Relaxed point defects in BiLiNa2O4 (P42/mnm)

Each is one defect in a periodic cell, named by the atoms that it adds and removes. Nearby atoms may have rearranged, and its site needn't be the most stable one. Unless it was free, the lattice is the bulk crystal's, which may come from another functional.

One O vacancy (Bi12Li12Na24O47), relaxed in r2SCAN+rVV10:
95
Lattice="0 9.143 4.4364 -9.143 0 4.4364 -9.143 -18.286 8.8727" pbc="T T T"
Na -3.469 -1.069 2.222
Li -1.215 1.124 2.189
O -5.634 -3.509 4.43
Li -3.375 -3.365 4.438
O -3.218 -1.181 4.438
Na -5.654 -1.073 4.433
O -8.168 -0.851 4.422
Na -3.5 1.111 4.444
O -5.877 1.252 4.439
Li -5.402 3.382 4.439
O -3.451 3.519 4.427
O -1.123 5.973 4.433
Li -5.782 -5.79 4.47
Li -7.994 -10.248 6.642
O -5.553 -5.554 6.647
O -7.78 -3.392 6.649
Bi -5.749 -3.396 6.649
Li -7.982 -1.136 6.644
O -5.537 3.568 6.618
O -7.777 5.61 6.62
O -8.081 -8.102 6.654
Na -5.694 -8.103 6.654
O -10.483 -5.715 6.658
Na -8.098 -5.682 6.652
Na -10.177 -3.432 6.652
O -5.725 -1.364 6.653
O -10.205 -1.049 6.675
Na -5.679 1.046 6.658
O -8.074 1.066 6.745
O -3.385 1.365 6.664
Na -8.085 3.403 6.719
Bi -3.366 3.394 6.679
O -3.585 5.544 6.663
Bi -5.745 5.725 6.663
O -5.775 7.759 6.651
O -8.172 -10.116 8.842
O -10.146 -8.16 8.833
O -7.965 -5.919 8.842
Na -10.369 -14.763 8.866
O -10.279 -12.36 8.872
Na -7.982 -12.37 8.877
O -12.373 -10.337 8.872
Bi -10.336 -10.31 8.868
Na -12.672 -8.038 8.871
Bi -7.968 -7.96 8.858
O -12.643 -5.631 8.88
Na -10.251 -5.625 8.88
Na -8.022 -3.507 8.88
O -5.635 -3.523 8.879
O -10.313 -3.216 8.876
Bi -10.323 -1.178 8.873
Na -5.645 -1.131 8.877
O -8.166 -1.004 8.915
O -10.135 0.974 8.91
Bi -7.964 1.168 8.883
O -5.921 1.16 8.889
O -7.958 3.212 8.901
Na -10.243 3.518 8.87
Na -8.01 5.662 8.86
O -8.078 -8.066 10.997
Na -8.091 -5.74 11.03
O -12.538 -16.929 11.096
Bi -12.51 -14.903 11.077
O -10.461 -14.88 11.061
O -14.689 -14.723 11.136
O -12.723 -12.756 11.077
Bi -14.892 -12.576 11.087
Na -10.179 -12.576 11.092
O -14.91 -10.545 11.097
Na -12.61 -10.219 11.091
O -10.204 -10.19 11.063
Li -10.369 -8.002 11.12
O -12.559 -7.783 11.078
Bi -12.538 -5.754 11.083
O -10.486 -5.746 11.113
O -12.727 -3.601 11.096
O -7.784 -3.531 11.131
Na -10.191 -3.449 11.091
Na -12.593 -1.056 11.088
O -10.209 -1.071 11.097
Li -10.325 1.16 11.092
Bi -17.106 -17.013 13.32
O -14.794 -12.724 13.31
Li -12.513 -12.501 13.31
O -12.411 -10.41 13.309
Na -14.765 -10.273 13.309
Bi -10.364 -10.283 13.312
O -10.35 -8.223 13.307
Na -12.699 -8.061 13.304
O -15.069 -7.979 13.293
Li -14.903 -5.782 13.274
O -12.679 -5.639 13.309
Li -12.558 -3.373 13.306
Na -14.832 -8.086 15.526
Li -17.149 -10.164 15.556
